Relaxed point defects in ZnS3 (P-421m)

Each is one defect in a periodic cell, named by the atoms that it adds and removes. Nearby atoms may have rearranged, and its site needn't be the most stable one. Unless it was free, the lattice is the bulk crystal's, which may come from another functional.

One Zn vacancy (S48Zn15, net moment 1.8 μB), relaxed in r2SCAN:
63
Lattice="0 10.7036 -7.2807 10.7036 10.7036 -14.5613 0 -21.4072 0" pbc="T T T"
S 10.517 2.806 -19.443
S 10.692 8.029 -19.377
S 8.029 0.012 -17.026
S 7.99 5.341 -17.026
S 7.898 10.517 -16.96
S 8.059 16.068 -17.014
S 6.733 11.948 -15.972
S 9.244 -6.578 -15.862
S 6.809 -4.123 -15.892
S 9.252 -1.221 -15.896
S 6.806 1.204 -15.86
S 9.25 4.11 -15.929
S 6.869 6.591 -15.823
S 9.27 9.747 -15.706
Zn 8.024 -2.668 -14.562
Zn 8.036 2.679 -14.561
Zn 5.352 5.352 -14.552
Zn 10.664 5.359 -14.582
Zn 8.081 13.244 -14.583
Zn 5.344 -0.04 -14.54
Zn 8.163 8.081 -14.54
Zn 5.359 10.743 -14.54
S 9.747 -9.27 -13.416
S 6.591 -6.869 -13.3
S 9.5 -3.897 -13.262
S 6.578 9.244 -13.261
S 6.594 -1.453 -13.194
S 9.482 1.451 -13.227
S 6.58 3.895 -13.23
S 9.459 6.733 -13.15
S 5.341 -7.99 -12.097
S 5.362 -2.714 -12.097
S 5.365 2.645 -12.108
S 5.339 8.059 -12.108
S 2.714 -5.341 -9.745
S 2.675 -0.012 -9.745
S 2.645 5.339 -9.734
S 2.806 10.89 -9.679
S 3.971 -11.948 -8.692
S 1.453 -4.11 -8.648
S 3.897 -1.204 -8.58
S 1.451 1.221 -8.615
S 3.895 4.123 -8.612
S 1.46 6.578 -8.581
S 3.835 -6.591 -8.542
S 1.434 -9.747 -8.426
Zn 2.623 -13.244 -7.302
Zn 2.54 -8.081 -7.259
Zn 0.04 -5.359 -7.302
Zn 2.668 -2.679 -7.28
Zn 2.679 2.668 -7.281
Zn 5.352 5.352 -7.29
S 0.957 -12.138 -6.136
S 4.113 -14.539 -6.019
S 4.125 -9.244 -5.98
S 1.204 3.897 -5.982
S 1.245 -6.733 -5.87
S 4.123 -3.895 -5.95
S 1.221 -1.451 -5.946
S 4.11 1.453 -5.913
S 0.187 -13.51 -4.882
S 0.012 2.675 -4.816
Zn 0 -10.704 0
